Relaxed crystal structures

AgHg2AlTe4 (I-42m), relaxed in r2SCAN:
{"group": "I-42m", "cell": {"a": 6.47, "c": 12.63}, "sites": [["Ag", "2a", 0, 0, 0], ["Al", "2b", 0, 0, 0.5], ["Hg", "4d", 0, 0.5, 0.25], ["Te", "8i", 0.2606, 0.2606, 0.1165]]}

Zn2AuAlTe4 (I-42m), relaxed in r2SCAN:
{"group": "I-42m", "cell": {"a": 6.191, "c": 12.22}, "sites": [["Au", "2a", 0, 0, 0], ["Al", "2b", 0, 0, 0.5], ["Zn", "4d", 0, 0.5, 0.25], ["Te", "8i", 0.2572, 0.2572, 0.1271]]}

AgZn2GaTe4 (I-42m), relaxed in r2SCAN:
{"group": "I-42m", "cell": {"a": 6.237, "c": 12.171}, "sites": [["Ag", "2a", 0, 0, 0], ["Ga", "2b", 0, 0, 0.5], ["Zn", "4d", 0, 0.5, 0.25], ["Te", "8i", 0.2592, 0.2592, 0.1282]]}

CuZn2GaTe4 (P2221), relaxed in r2SCAN:
{"group": "P222_1", "cell": {"a": 12.125, "b": 6.074, "c": 6.068}, "sites": [["Cu", "2a", 0.8774, 0, 0], ["Ga", "2b", 0.1229, 0.5, 0], ["Zn", "2a", 0.373, 0, 0], ["Zn", "2b", 0.6272, 0.5, 0], ["Te", "2c", 0, 0.2379, 0.25], ["Te", "2d", 0.5, 0.2486, 0.25], ["Te", "4e", 0.2456, 0.2434, 0.7452]]}

CuZn2GaTe4 (Pc), relaxed in r2SCAN:
{"group": "Pn", "cell": {"a": 8.553, "b": 7.41, "c": 7.056, "beta": 89.98}, "sites": [["Cu", "2a", 0, 0.1669, 0], ["Zn", "2a", 0.0012, 0.8292, 0.5023], ["Ga", "2a", 0.25, 0.3339, 0.5036], ["Zn", "2a", 0.7501, 0.3389, 0.5035], ["Te", "2a", 0.0003, 0.165, 0.6353], ["Te", "2a", 0, 0.84, 0.126], ["Te", "2a", 0.2564, 0.6689, 0.6272], ["Te", "2a", 0.7446, 0.674, 0.6286]]}
